Relaxed crystal structures

BaZnGe (P63/mmc), no spin, relaxed in r2SCAN:
{"group": "P6_3/mmc", "cell": {"a": 4.423, "c": 9.768}, "sites": [["Ba", "2a", 0, 0, 0], ["Zn", "2c", "1/3", "2/3", 0.25], ["Ge", "2d", "1/3", "2/3", 0.75]]}

GdZnGaGe2 (P3m1), relaxed in PBEsol:
{"group": "P3m1", "cell": {"a": 4.172, "c": 6.718}, "sites": [["Gd", "1a", 0, 0, 0], ["Zn", "1b", "1/3", "2/3", 0.333], ["Ga", "1c", "2/3", "1/3", 0.6294], ["Ge", "1b", "1/3", "2/3", 0.7462], ["Ge", "1c", "2/3", "1/3", 0.2497]]}

GdZnAlGe2 (P3m1), relaxed in PBEsol:
{"group": "P3m1", "cell": {"a": 4.155, "c": 6.765}, "sites": [["Gd", "1a", 0, 0, 0], ["Zn", "1b", "1/3", "2/3", 0.3455], ["Al", "1c", "2/3", "1/3", 0.6214], ["Ge", "1b", "1/3", "2/3", 0.7445], ["Ge", "1c", "2/3", "1/3", 0.2452]]}

LiGdZn2Ge2 (P63/mmc), relaxed in r2SCAN:
{"group": "P6_3/mmc", "cell": {"a": 4.222, "c": 13.884}, "sites": [["Li", "2a", 0, 0, 0], ["Gd", "2b", 0, 0, 0.25], ["Zn", "4f", "1/3", "2/3", 0.0886], ["Ge", "4f", "1/3", "2/3", 0.619]]}

KGdZn2Ge2 (P63/mmc), relaxed in r2SCAN:
{"group": "P6_3/mmc", "cell": {"a": 4.212, "c": 18.834}, "sites": [["K", "2a", 0, 0, 0], ["Gd", "2b", 0, 0, 0.25], ["Zn", "4f", "1/3", "2/3", 0.1412], ["Ge", "4f", "1/3", "2/3", 0.6434]]}

Mn6ZnGeN2 (P4/mmm), no spin, relaxed in r2SCAN:
{"group": "P4/mmm", "cell": {"a": 3.722, "c": 7.443}, "sites": [["Mn", "1a", 0, 0, 0], ["Mn", "1b", 0, 0, 0.5], ["Mn", "4i", 0, 0.5, 0.2555], ["Zn", "1c", 0.5, 0.5, 0], ["Ge", "1d", 0.5, 0.5, 0.5], ["N", "2g", 0, 0, 0.247]]}
